Relaxed point defects in In2S2Se (P61)

Each is one defect in a periodic cell, named by the atoms that it adds and removes. Nearby atoms may have rearranged, and its site needn't be the most stable one. Unless it was free, the lattice is the bulk crystal's, which may come from another functional.

S in place of one In atom (In35S37Se18, charge +2, atomic moments summing to 0.6 μB), loosely relaxed in r2SCAN:
90
Lattice="10.6491 6.1483 0 0 12.2965 0 0 0 19.2018" pbc="T T T"
Se 1.339 10.256 0.026
In 9.827 7.596 0.157
Se 8.531 10.102 0.352
S 4.749 12.006 0.44
S 8.306 5.641 0.477
S 1.187 5.835 0.47
In 4.881 4.152 2.58
In 1.316 10.055 2.628
S 6.323 14.429 2.615
S 10.351 7.614 2.72
S 2.879 8.15 2.674
S 8.444 10.379 2.66
In 4.99 12.401 3.003
Se 9.272 12.521 3.035
In 1.496 6.111 3.112
In 8.689 5.78 3.166
Se 6.086 6.362 3.201
Se 2.2 12.484 3.155
S 6.584 10.275 3.349
S 2.681 3.984 3.644
S 9.795 15.874 3.69
S 4.875 12.527 5.615
S 1.265 6.53 5.722
In 6.167 6.278 5.828
S 8.632 6.399 5.799
In 2.369 12.437 5.8
In 9.47 12.414 5.794
Se 1.043 2.261 6.419
In 2.552 4.445 6.376
Se 4.7 8.375 6.391
Se 8.045 14.467 6.439
In 9.674 16.552 6.464
In 6.045 10.599 6.661
S 8.494 10.425 6.809
S 4.997 4.392 6.867
S 1.487 10.433 6.863
S 2.152 4.574 9.044
In 1.166 2.307 9.054
In 4.709 8.391 9.052
In 8.221 14.531 9.089
S 9.251 16.774 9.083
S 5.671 10.698 9.187
In 4.583 4.47 9.624
Se 2.201 8.216 9.635
Se 9.291 8.203 9.637
Se 5.697 14.361 9.633
In 1.034 10.59 9.652
In 8.139 10.566 9.678
S 5.898 6.535 10.103
S 9.438 12.643 10.051
S 2.295 12.693 10.095
S 4.267 4.176 12.302
In 2.205 8.326 12.272
In 9.276 8.316 12.271
S 0.718 10.302 12.307
S 7.811 10.309 12.321
In 5.701 14.455 12.266
Se 1.14 6.015 12.805
Se 4.661 12.139 12.84
In 2.016 12.361 12.845
In 9.145 12.364 12.8
Se 8.229 6.036 12.915
In 5.589 6.218 12.854
S 7.95 14.509 13.249
S 0.83 2.205 13.347
S 4.428 8.382 13.32
In 1.033 6.058 15.425
S 2.118 11.913 15.519
S 9.231 11.932 15.479
In 4.57 12.177 15.465
S 5.669 5.786 15.55
In 8.113 6.077 15.555
In 8.06 14.08 15.938
In 0.999 1.788 16.04
Se 2.476 3.983 16.024
In 4.559 7.954 16.016
Se 9.569 16.255 16.015
Se 6.093 10.138 16.121
S 5.608 14.18 16.441
S 2.108 7.999 16.497
S 9.217 7.975 16.726
In 2.39 3.948 18.63
In 9.491 16.072 18.612
S 1.562 1.628 18.695
S 4.981 7.799 18.734
In 5.928 10.055 18.729
S 8.461 13.838 18.653
In 6.041 14.14 19.11
Se 4.907 4.236 19.17
In 2.529 7.896 19.17

Se in place of one In atom (In35S36Se19, charge +3), loosely relaxed in r2SCAN:
90
Lattice="10.6491 6.1483 0 0 12.2965 0 0 0 19.2018" pbc="T T T"
Se 8.348 10.3 0.017
Se 4.806 4.145 0.058
S 4.616 12.012 0.383
S 8.443 5.696 0.538
S 1.16 5.842 0.629
Se 8.28 10.22 2.475
In 1.513 10.084 2.589
S 6.269 14.257 2.635
In 4.729 3.887 2.653
S 3.114 8.246 2.655
S 9.457 8.374 2.663
In 4.926 12.196 3.009
In 8.381 5.791 3.059
S 6.223 9.847 3.059
Se 5.838 6.194 3.211
Se 2.233 12.477 3.219
Se 9.687 13.508 3.15
In 1.682 6.336 3.28
S 2.543 4.02 3.725
S 9.948 15.708 3.68
S 8.705 6.291 5.546
S 4.988 12.507 5.634
In 6.158 6.222 5.818
In 9.621 12.635 5.826
S 1.436 6.586 5.894
In 2.498 12.389 5.854
In 2.579 4.406 6.447
Se 4.836 8.382 6.407
Se 1.116 2.187 6.47
Se 8.085 14.591 6.523
S 8.636 10.541 6.63
In 6.184 10.619 6.657
In 9.724 16.615 6.686
S 5.046 4.341 6.896
S 1.528 10.408 6.916
In 1.215 2.272 9.095
S 2.175 4.547 9.089
In 4.779 8.389 9.067
S 5.767 10.695 9.166
In 8.23 14.574 9.18
S 9.292 16.834 9.205
Se 2.264 8.198 9.648
Se 9.32 8.228 9.61
In 4.599 4.444 9.662
In 1.11 10.571 9.722
In 8.212 10.594 9.714
Se 5.715 14.336 9.666
S 5.94 6.501 10.093
S 2.353 12.675 10.144
S 9.493 12.678 10.061
S 4.272 4.147 12.314
In 2.234 8.261 12.286
In 9.298 8.294 12.263
S 0.759 10.249 12.347
S 7.84 10.296 12.323
In 5.704 14.427 12.303
Se 1.148 5.956 12.813
Se 8.26 5.983 12.831
In 5.616 6.183 12.823
In 9.161 12.351 12.823
Se 4.669 12.109 12.854
In 2.03 12.335 12.872
S 0.857 2.191 13.335
S 4.467 8.348 13.292
S 7.967 14.498 13.262
In 1.024 5.999 15.427
In 8.118 5.995 15.449
S 5.679 5.72 15.504
S 9.221 11.902 15.502
In 4.572 12.174 15.466
S 2.12 11.907 15.564
In 8.067 14.06 15.946
In 0.991 1.769 16.023
In 4.553 7.89 15.953
Se 9.603 16.23 16.012
Se 2.457 3.948 16.121
Se 6.041 10.102 16.062
S 5.618 14.174 16.44
S 2.102 7.945 16.474
S 9.158 7.988 16.509
In 5.733 10.049 18.645
In 9.56 16.06 18.6
In 2.272 3.932 18.729
S 4.969 7.732 18.673
S 8.437 13.889 18.676
S 1.326 1.651 18.816
In 2.524 7.809 19.121
In 9.546 7.868 19.089
In 5.987 14.086 19.096
Se 1.402 10.204 19.197

Se in place of one In atom (In35S36Se19, charge +1), loosely relaxed in r2SCAN:
90
Lattice="10.6491 6.1483 0 0 12.2965 0 0 0 19.2018" pbc="T T T"
In 2.493 7.845 0.005
In 9.721 7.872 0.034
Se 8.509 10.226 0.014
Se 5.935 14.065 0.034
Se 1.249 10.191 0.052
S 1.247 5.743 0.485
S 8.325 5.851 0.533
S 4.832 11.748 0.486
S 6.238 14.291 2.439
In 4.923 4.167 2.541
In 8.547 10.163 2.637
S 2.84 8.158 2.671
S 10.025 8.176 2.701
In 1.337 10.119 2.678
In 5.043 12.087 3.124
In 1.546 6.097 3.217
Se 6.027 6.385 3.231
Se 2.425 12.427 3.168
Se 9.554 12.485 3.212
In 8.674 6.156 3.26
S 2.759 3.959 3.641
S 6.337 10.042 3.688
S 9.768 16.259 3.709
S 5.037 12.699 5.744
In 2.566 12.453 5.8
In 9.665 12.457 5.85
In 6.098 6.33 5.868
S 1.474 6.55 5.865
S 8.556 6.584 5.908
Se 1.122 2.228 6.404
In 2.613 4.407 6.417
Se 4.638 8.4 6.424
In 6.17 10.563 6.4
Se 8.201 14.521 6.436
In 9.69 16.717 6.43
S 5.062 4.353 6.873
S 1.499 10.52 6.876
S 8.615 10.501 6.885
In 1.194 2.276 9.038
S 2.172 4.544 9.072
In 4.731 8.454 9.05
S 5.732 10.714 9.066
In 8.271 14.583 9.062
S 9.275 16.841 9.092
In 4.607 4.457 9.596
Se 2.211 8.202 9.618
Se 9.32 8.21 9.622
In 1.061 10.586 9.611
In 8.162 10.59 9.607
Se 5.741 14.36 9.611
S 5.885 6.546 10.083
S 2.335 12.674 10.095
S 9.416 12.687 10.112
In 2.163 8.276 12.239
In 9.292 8.29 12.243
In 5.649 14.428 12.229
S 4.241 4.157 12.268
S 0.702 10.272 12.285
S 7.808 10.273 12.294
Se 1.074 5.99 12.844
Se 8.237 5.976 12.817
In 5.588 6.193 12.785
In 2.012 12.324 12.803
In 9.091 12.341 12.806
Se 4.657 12.112 12.856
S 0.859 2.184 13.291
S 4.376 8.316 13.297
S 7.889 14.497 13.258
In 8.122 6.008 15.435
S 5.674 5.708 15.467
In 0.95 6.046 15.464
S 2.068 11.852 15.489
S 9.137 11.941 15.543
In 4.519 12.07 15.491
In 7.903 14.068 15.863
In 1 1.747 15.989
Se 2.447 3.974 15.984
In 4.497 7.84 15.981
Se 6.011 10.013 16.05
Se 9.481 16.152 16.1
S 9.214 7.91 16.525
S 2.06 7.969 16.499
S 5.503 14.108 16.494
In 2.452 3.914 18.589
S 1.502 1.632 18.667
S 4.926 7.637 18.694
In 6.003 9.862 18.671
In 9.377 16.225 18.7
S 8.137 13.971 18.808
Se 5.031 4.297 19.11

Se in place of one In atom (In35S36Se19, charge +2, atomic moments summing to 0.6 μB), loosely relaxed in r2SCAN:
90
Lattice="10.6491 6.1483 0 0 12.2965 0 0 0 19.2018" pbc="T T T"
Se 4.829 4.157 0.026
Se 8.416 10.257 0.054
S 4.712 11.984 0.439
S 8.371 5.707 0.483
S 1.163 5.83 0.521
Se 8.463 10.162 2.528
In 4.745 3.982 2.632
S 9.607 8.207 2.647
In 1.395 10.091 2.603
S 2.965 8.199 2.667
S 6.281 14.333 2.657
In 8.486 5.791 3.114
In 5.002 12.244 3.051
Se 5.908 6.248 3.191
In 1.529 6.257 3.243
Se 2.312 12.448 3.197
Se 9.541 13.021 3.178
S 6.431 9.963 3.272
S 9.812 15.943 3.606
S 2.545 4.008 3.689
S 8.614 6.408 5.696
S 4.994 12.522 5.677
In 6.116 6.242 5.809
In 2.493 12.383 5.82
In 9.597 12.578 5.815
S 1.411 6.588 5.901
In 2.544 4.422 6.423
Se 4.765 8.396 6.396
Se 1.113 2.185 6.453
Se 8.096 14.575 6.51
In 9.675 16.662 6.606
In 6.168 10.59 6.653
S 8.62 10.536 6.794
S 5.002 4.352 6.882
S 1.485 10.429 6.899
In 1.207 2.265 9.077
S 2.156 4.542 9.095
In 4.755 8.396 9.056
In 8.243 14.58 9.145
S 5.749 10.686 9.179
S 9.281 16.839 9.183
In 4.584 4.44 9.64
Se 2.244 8.195 9.642
Se 9.319 8.21 9.617
In 1.087 10.571 9.683
In 8.216 10.593 9.663
Se 5.722 14.344 9.657
S 5.911 6.504 10.082
S 2.347 12.667 10.123
S 9.469 12.69 10.091
S 4.265 4.153 12.312
In 2.225 8.279 12.276
In 9.292 8.291 12.254
S 0.747 10.261 12.332
S 7.845 10.296 12.305
In 5.708 14.441 12.287
Se 1.145 5.976 12.816
Se 8.247 5.984 12.832
In 5.606 6.189 12.818
In 2.034 12.334 12.849
In 9.153 12.354 12.822
Se 4.676 12.123 12.853
S 0.854 2.186 13.319
S 4.454 8.35 13.299
S 7.955 14.495 13.279
In 1.037 6.015 15.433
S 5.683 5.734 15.505
In 8.126 5.997 15.455
S 2.126 11.908 15.537
S 9.233 11.901 15.504
In 4.579 12.174 15.47
In 0.99 1.77 16.008
In 4.559 7.899 15.981
In 8.077 14.057 15.969
Se 9.606 16.228 16.007
Se 2.474 3.943 16.066
Se 6.06 10.105 16.067
S 2.112 7.959 16.478
S 9.164 7.994 16.499
S 5.629 14.155 16.47
In 9.553 16.104 18.609
In 2.305 3.929 18.675
S 4.975 7.746 18.694
In 5.813 10.038 18.659
S 8.461 13.904 18.68
S 1.364 1.643 18.756
In 9.58 7.804 19.098
In 6.024 14.098 19.149
In 2.527 7.838 19.166
Se 1.402 10.237 19.195

In in place of one S atom (In37S35Se18, charge +1), relaxed in r2SCAN:
90
Lattice="10.6491 6.1483 0 0 12.2965 0 0 0 19.2018" pbc="T T T"
Se 4.83 4.111 0.019
Se 1.392 10.209 0.073
S 8.393 5.722 0.326
S 1.164 5.812 0.424
Se 8.456 10.001 0.405
S 4.777 11.948 0.462
In 4.927 4.077 2.64
S 2.94 8.078 2.654
In 1.438 10.023 2.713
S 6.352 14.352 2.66
In 9.014 5.887 2.849
In 1.454 6.144 3.139
In 8.507 10.149 3.106
Se 9.458 12.576 3.134
Se 6.276 6.22 3.195
In 5.005 12.339 3.176
Se 2.336 12.427 3.194
S 2.674 4.005 3.652
S 6.099 10.198 3.696
S 9.872 16.001 3.772
In 9.593 8.042 4.554
In 6.113 6.341 5.772
S 1.374 6.614 5.813
In 2.516 12.363 5.803
In 9.56 12.568 5.772
S 4.915 12.794 5.896
Se 1.062 2.214 6.334
In 2.575 4.503 6.308
S 8.501 6.652 6.432
Se 4.6 8.371 6.377
In 6.049 10.608 6.353
Se 8.077 14.583 6.442
In 9.668 16.69 6.423
S 5.01 4.392 6.812
S 8.524 10.592 6.837
S 1.463 10.469 6.903
S 2.145 4.487 8.948
In 1.087 2.271 9.049
In 4.713 8.407 8.992
S 5.673 10.684 9.041
In 8.246 14.558 9.067
S 9.268 16.793 9.125
In 4.59 4.426 9.54
Se 2.208 8.188 9.634
Se 9.241 8.22 9.604
In 1.044 10.559 9.638
In 8.092 10.606 9.601
Se 5.718 14.332 9.599
S 5.859 6.512 10.039
S 2.305 12.683 10.023
S 9.422 12.653 10.058
S 4.246 4.148 12.226
In 9.267 8.307 12.238
In 5.705 14.444 12.221
In 2.225 8.311 12.257
S 0.746 10.296 12.305
S 7.806 10.299 12.287
Se 8.225 5.965 12.715
Se 1.136 6.008 12.787
In 5.571 6.197 12.752
Se 4.686 12.12 12.804
In 2.057 12.352 12.778
In 9.134 12.358 12.775
S 0.876 2.211 13.213
S 4.447 8.36 13.292
S 7.931 14.494 13.257
In 8.15 5.917 15.323
S 5.701 5.737 15.437
In 1.043 6.041 15.407
In 4.603 12.149 15.444
S 2.139 11.907 15.471
S 9.241 11.904 15.451
In 1.041 1.784 15.899
Se 9.642 16.187 15.943
Se 2.496 3.962 16.019
In 4.603 7.911 16
In 8.063 14.037 15.96
Se 6.092 10.111 16.107
S 9.168 8.006 16.226
S 2.139 7.969 16.459
S 5.621 14.14 16.453
In 2.306 3.887 18.637
S 8.478 13.883 18.638
In 9.589 16.075 18.551
S 1.287 1.623 18.663
S 4.992 7.739 18.673
In 9.469 7.813 18.728
In 5.967 10.012 18.75
In 2.554 7.83 19.165
In 6.042 14.046 19.176

In in place of one S atom (In37S35Se18, charge +3), relaxed in r2SCAN:
90
Lattice="10.6491 6.1483 0 0 12.2965 0 0 0 19.2018" pbc="T T T"
Se 1.347 10.337 -0.002
Se 8.453 10.145 0.2
S 1.213 1.832 0.286
S 1.145 5.912 0.481
S 8.432 5.879 0.573
S 4.76 11.89 0.648
In 4.742 3.899 2.542
In 1.293 10.179 2.593
S 2.848 8.257 2.676
S 6.367 14.361 2.659
In 0.664 2.312 2.803
In 8.812 9.991 2.849
In 8.281 5.541 3.167
Se 5.767 6.215 3.165
In 1.459 6.267 3.184
In 5.302 12.171 3.202
Se 9.482 12.494 3.217
Se 2.311 12.486 3.349
S 2.506 3.974 3.594
S 6.496 10.01 3.736
S 9.773 15.969 3.654
S 8.5 6.474 5.578
In 5.986 6.267 5.812
S 5.02 12.579 5.751
S 1.437 6.597 5.866
In 9.612 12.52 5.855
In 2.565 12.429 5.984
Se 4.634 8.365 6.415
In 6.237 10.463 6.398
Se 8.109 14.547 6.447
In 9.655 16.683 6.436
Se 1.117 2.241 6.453
In 2.471 4.512 6.679
S 1.462 10.427 6.834
S 4.937 4.325 6.886
S 8.681 10.514 6.895
S 5.74 10.693 9.026
In 1.102 2.234 9.119
In 4.742 8.431 9.054
In 8.24 14.608 9.081
S 9.247 16.876 9.056
S 2.097 4.508 9.238
Se 9.209 8.185 9.53
Se 2.225 8.162 9.623
In 1.036 10.519 9.565
In 8.165 10.635 9.608
Se 5.726 14.354 9.648
In 4.575 4.424 9.685
S 2.375 12.601 9.935
S 5.859 6.513 10.101
S 9.425 12.725 10.11
In 9.187 8.244 12.142
In 2.193 8.273 12.248
S 0.713 10.265 12.243
S 7.826 10.293 12.27
In 5.734 14.453 12.275
S 4.254 4.136 12.351
In 2.098 12.277 12.627
Se 8.216 5.934 12.771
In 5.558 6.207 12.815
Se 4.716 12.104 12.802
In 9.131 12.355 12.823
S 0.903 2.205 12.927
Se 1.126 5.976 12.854
S 4.409 8.363 13.309
S 7.947 14.5 13.328
In 0.953 1.871 15.417
In 8.108 5.936 15.373
S 2.062 11.985 15.422
In 4.538 12.165 15.421
S 5.668 5.757 15.504
In 0.983 6.077 15.462
S 9.197 11.901 15.515
In 4.541 7.924 16.002
In 8.047 14.052 16.01
Se 2.365 3.915 16.109
Se 5.998 10.127 16.146
Se 9.578 16.24 16.071
S 9.241 8.011 16.256
S 2.088 8.003 16.489
S 5.595 14.096 16.511
In 2.243 3.962 18.701
S 4.938 7.73 18.714
In 9.492 7.89 18.742
S 8.447 13.929 18.714
In 9.476 16.159 18.68
In 5.907 9.983 18.771
Se 4.794 4.075 19.163
In 2.506 7.934 19.168
In 5.997 13.997 19.174

In in place of one S atom (In37S35Se18, charge -1), relaxed in r2SCAN:
90
Lattice="10.6491 6.1483 0 0 12.2965 0 0 0 19.2018" pbc="T T T"
Se 4.732 4.025 0.047
In 2.472 7.858 0.043
In 6.031 14.017 0.038
S 8.106 5.796 0.057
Se 1.287 10.234 0.12
Se 8.428 10.008 0.417
S 1.158 5.786 0.479
S 4.752 11.94 0.505
In 0.507 2.159 2.369
In 4.933 4.083 2.672
S 2.832 8.131 2.713
S 6.364 14.356 2.702
In 1.257 10.032 2.757
Se 6.102 6.302 3.17
In 8.955 6.362 3.194
Se 9.478 12.508 3.182
In 1.427 6.152 3.261
Se 2.43 12.345 3.292
In 5.105 12.293 3.26
In 8.76 9.784 3.383
S 6.216 10.19 3.749
S 2.716 4.042 3.775
S 9.725 16.17 3.783
In 6.123 6.294 5.766
In 9.549 12.55 5.775
S 1.367 6.588 5.94
In 2.531 12.447 5.933
S 4.947 12.783 5.984
S 8.536 6.612 6.06
In 6.073 10.564 6.335
Se 1.057 2.243 6.414
Se 4.615 8.339 6.407
In 9.63 16.723 6.385
In 2.538 4.461 6.465
Se 8.087 14.568 6.479
S 4.991 4.39 6.901
S 1.442 10.479 6.908
S 8.538 10.571 6.872
In 1.13 2.244 9.042
In 4.72 8.393 9
S 2.134 4.499 9.132
S 5.693 10.657 9.068
In 8.264 14.562 9.076
S 9.252 16.81 9.135
In 4.589 4.421 9.587
Se 2.208 8.173 9.64
Se 9.26 8.181 9.593
In 1.036 10.544 9.584
In 8.129 10.58 9.56
Se 5.735 14.338 9.644
S 2.33 12.639 10.031
S 5.838 6.515 10.111
S 9.409 12.653 10.106
In 9.262 8.245 12.217
S 4.258 4.135 12.302
In 2.202 8.294 12.254
S 0.73 10.277 12.284
S 7.825 10.254 12.282
In 5.721 14.443 12.258
Se 8.201 5.923 12.735
In 2.079 12.312 12.736
Se 1.122 5.995 12.821
In 5.558 6.203 12.807
Se 4.714 12.106 12.814
In 9.118 12.321 12.8
S 0.896 2.182 13.146
S 4.401 8.349 13.338
S 7.942 14.469 13.29
In 8.13 5.897 15.363
In 1.027 6.043 15.44
S 2.136 11.897 15.42
S 5.676 5.747 15.483
S 9.226 11.899 15.485
In 4.601 12.133 15.451
In 1 1.777 15.81
Se 9.651 16.183 15.943
Se 2.47 3.955 16.011
In 8.065 14.041 16.013
In 4.558 7.907 16.073
S 9.122 8.059 16.065
Se 6.055 10.092 16.14
S 2.09 7.979 16.493
S 5.614 14.119 16.466
S 1.148 1.594 18.519
In 2.213 3.848 18.632
In 9.274 7.832 18.601
In 9.462 16.21 18.574
S 4.904 7.77 18.725
S 8.456 13.942 18.661
In 5.982 10.015 18.812

In in place of one S atom (In37S35Se18, charge -3), loosely relaxed in r2SCAN:
90
Lattice="10.6491 6.1483 0 0 12.2965 0 0 0 19.2018" pbc="T T T"
Se 4.885 4.086 0.047
In 2.502 7.934 0.029
In 9.591 7.868 0.017
In 6.013 13.983 0.041
Se 1.337 10.314 0.052
S 1.227 5.821 0.428
S 4.705 11.922 0.407
S 8.291 5.792 0.479
S 2.818 8.213 2.63
In 8.491 10.251 2.568
In 4.848 3.904 2.682
S 9.897 8.184 2.658
In 1.477 10.327 2.727
S 6.35 14.245 2.67
Se 9.506 12.586 3.049
In 8.595 6.126 3.245
In 1.488 6.16 3.178
Se 5.938 6.202 3.215
S 6.181 9.852 3.166
In 5.136 12.102 3.324
Se 2.57 12.501 3.485
S 2.593 3.96 3.628
S 9.86 16.331 3.671
S 1.463 6.714 5.734
S 5.556 12.337 5.824
In 9.588 12.494 5.763
In 5.947 6.171 5.851
S 8.4 6.529 5.895
In 6.291 10.046 6.338
Se 0.541 2.536 6.421
In 2.342 4.493 6.399
Se 4.424 8.186 6.395
In 3.025 12.958 6.393
Se 8.211 14.68 6.389
In 9.747 16.784 6.472
S 4.823 4.199 6.798
In 8.969 10.074 6.869
S 1.495 10.732 6.942
In 1.126 2.217 8.99
In 4.637 8.396 9.019
In 8.302 14.611 9.002
S 2.09 4.512 9.118
S 5.687 10.557 9.08
S 9.229 16.869 9.166
In 4.528 4.372 9.528
In 8.261 10.51 9.521
In 1.061 10.641 9.495
Se 2.118 8.194 9.619
Se 5.758 14.339 9.602
Se 9.388 7.827 9.785
S 5.789 6.455 10.043
S 2.409 12.697 10.1
S 9.428 12.831 10.197
In 2.162 8.328 12.214
S 7.929 10.289 12.2
In 5.742 14.446 12.207
S 4.239 4.105 12.286
In 9.344 8.264 12.283
S 0.73 10.332 12.272
In 5.532 6.183 12.747
In 2.07 12.368 12.742
In 9.131 12.427 12.74
Se 1.134 6.02 12.843
Se 4.716 12.13 12.827
Se 8.17 5.987 12.854
S 4.383 8.334 13.282
S 7.911 14.532 13.346
S 0.892 2.192 13.355
S 5.617 5.756 15.487
In 1.008 6.034 15.45
In 8.072 5.987 15.454
S 2.147 11.881 15.477
S 9.204 11.928 15.455
In 4.593 12.146 15.45
In 0.989 1.718 16.019
Se 2.449 3.947 16.036
In 4.515 7.925 16.01
In 8.055 14.061 16.024
Se 6.033 10.078 16.06
Se 9.556 16.242 16.069
S 9.181 7.919 16.479
S 2.061 7.993 16.484
S 5.608 14.115 16.495
S 1.382 1.642 18.684
In 2.379 3.907 18.651
S 4.93 7.772 18.677
In 5.955 10.024 18.74
S 8.458 13.929 18.685
In 9.475 16.183 18.704
Se 8.519 10.272 19.11

In in place of one S atom (In37S35Se18, charge +2, atomic moments summing to 0.6 μB), relaxed in r2SCAN:
90
Lattice="10.6491 6.1483 0 0 12.2965 0 0 0 19.2018" pbc="T T T"
Se 4.744 4.091 0.01
Se 1.335 10.297 0.048
Se 8.434 10.157 0.153
S 1.116 1.794 0.337
S 1.094 5.912 0.458
S 8.337 5.855 0.477
S 4.741 11.917 0.582
In 4.791 3.977 2.617
S 2.878 8.175 2.675
In 1.335 10.102 2.658
S 6.332 14.355 2.673
In 8.767 10.159 2.822
In 0.392 2.087 2.867
In 8.703 6.009 3.219
In 1.438 6.206 3.157
Se 5.984 6.229 3.187
In 5.205 12.208 3.22
Se 9.467 12.656 3.201
Se 2.416 12.397 3.352
S 2.452 3.897 3.543
S 6.441 10.085 3.707
S 9.792 16.121 3.713
In 6.044 6.246 5.805
S 8.517 6.548 5.848
S 1.432 6.566 5.84
In 9.604 12.544 5.836
S 5.047 12.634 5.847
In 2.609 12.381 5.992
Se 1.107 2.179 6.411
Se 4.648 8.346 6.401
In 6.219 10.474 6.378
In 9.667 16.703 6.445
In 2.471 4.446 6.549
Se 8.12 14.568 6.468
S 4.93 4.309 6.846
S 1.477 10.407 6.873
S 8.669 10.533 6.877
In 4.749 8.404 9.026
S 5.742 10.667 9.037
In 1.096 2.214 9.074
In 8.251 14.601 9.09
S 9.272 16.851 9.102
S 2.092 4.48 9.152
Se 9.209 8.18 9.528
In 4.558 4.407 9.623
Se 2.236 8.134 9.631
In 1.058 10.497 9.575
In 8.167 10.626 9.595
Se 5.728 14.341 9.634
S 2.364 12.602 9.953
S 5.862 6.48 10.069
S 9.428 12.71 10.119
In 9.2 8.246 12.139
S 4.243 4.127 12.313
In 2.21 8.251 12.251
S 0.738 10.248 12.26
S 7.828 10.285 12.27
In 5.731 14.452 12.253
In 2.102 12.274 12.641
Se 8.225 5.928 12.751
In 5.565 6.185 12.783
Se 4.718 12.106 12.798
In 9.124 12.354 12.823
S 0.91 2.201 12.938
Se 1.121 5.966 12.868
S 4.428 8.344 13.295
S 7.936 14.498 13.322
In 0.948 1.865 15.432
In 8.121 5.913 15.359
S 2.069 11.986 15.43
In 4.545 12.184 15.42
S 5.677 5.743 15.476
In 0.98 6.056 15.483
S 9.187 11.912 15.51
In 4.551 7.911 15.997
In 8.039 14.062 16.024
Se 9.606 16.223 16.049
Se 5.998 10.13 16.104
Se 2.336 3.897 16.183
S 9.225 8.008 16.222
S 2.095 7.989 16.48
S 5.584 14.127 16.494
S 4.939 7.753 18.689
In 9.413 7.856 18.724
In 5.896 10.023 18.733
S 8.421 13.953 18.706
In 9.469 16.181 18.67
In 2.19 3.906 18.798
In 2.506 7.909 19.178
In 5.974 14.028 19.197

In in place of one S atom (In37S35Se18, charge -2, atomic moments summing to 0.6 μB), relaxed in r2SCAN:
90
Lattice="10.6491 6.1483 0 0 12.2965 0 0 0 19.2018" pbc="T T T"
In 9.602 7.887 0.007
Se 1.328 10.295 0.012
In 6.029 13.99 0.032
Se 4.91 4.091 0.055
S 1.249 5.81 0.431
S 4.722 11.925 0.417
S 8.307 5.807 0.479
S 2.828 8.217 2.62
In 8.474 10.287 2.559
In 4.873 3.935 2.687
S 9.879 8.22 2.667
In 1.388 10.244 2.654
S 6.347 14.252 2.693
Se 9.541 12.59 3.074
In 1.521 6.145 3.162
Se 5.935 6.245 3.23
In 8.586 6.154 3.221
Se 2.44 12.524 3.234
S 6.181 9.958 3.307
In 5.059 12.169 3.274
S 2.63 3.956 3.656
S 9.806 16.333 3.673
S 1.526 6.713 5.732
In 9.677 12.417 5.778
In 5.969 6.243 5.865
S 8.432 6.565 5.899
S 5.11 12.439 5.863
In 2.61 12.668 5.943
In 6.282 10.233 6.266
In 2.44 4.525 6.421
Se 4.481 8.266 6.426
Se 8.202 14.576 6.392
Se 0.809 2.405 6.485
In 9.656 16.744 6.452
S 4.9 4.253 6.843
S 1.447 10.629 6.883
In 8.978 10.029 6.953
In 4.689 8.45 9.041
In 8.307 14.552 9.003
In 1.121 2.293 9.127
S 2.119 4.565 9.136
S 9.243 16.827 9.131
S 5.674 10.639 9.19
In 1.057 10.655 9.543
In 4.565 4.412 9.57
Se 2.148 8.234 9.602
In 8.178 10.428 9.607
Se 5.763 14.359 9.608
Se 9.392 7.829 9.851
S 5.815 6.502 10.077
S 2.424 12.702 10.056
S 9.391 12.72 10.171
In 2.168 8.328 12.206
In 5.756 14.444 12.213
S 4.257 4.111 12.293
S 7.911 10.245 12.282
S 0.733 10.342 12.271
In 9.34 8.235 12.369
Se 1.14 6.019 12.825
In 5.547 6.188 12.776
Se 4.725 12.127 12.818
In 2.092 12.363 12.751
In 9.136 12.387 12.756
Se 8.183 5.949 12.877
S 4.385 8.341 13.279
S 7.932 14.501 13.337
S 0.925 2.192 13.35
In 1.035 6.022 15.439
In 4.598 12.153 15.442
S 5.619 5.754 15.498
In 8.074 5.976 15.48
S 2.154 11.875 15.479
S 9.231 11.911 15.471
In 1.008 1.719 16.022
Se 2.481 3.939 16.028
In 4.523 7.93 15.991
Se 6.049 10.082 16.025
In 8.072 14.04 16.027
Se 9.562 16.228 16.062
S 9.194 7.922 16.473
S 2.072 7.992 16.469
S 5.624 14.114 16.493
In 2.404 3.902 18.64
S 1.394 1.644 18.691
S 4.943 7.788 18.667
In 5.954 10.042 18.677
S 8.47 13.922 18.704
In 9.459 16.183 18.687
Se 8.504 10.284 19.118
In 2.51 7.92 19.195
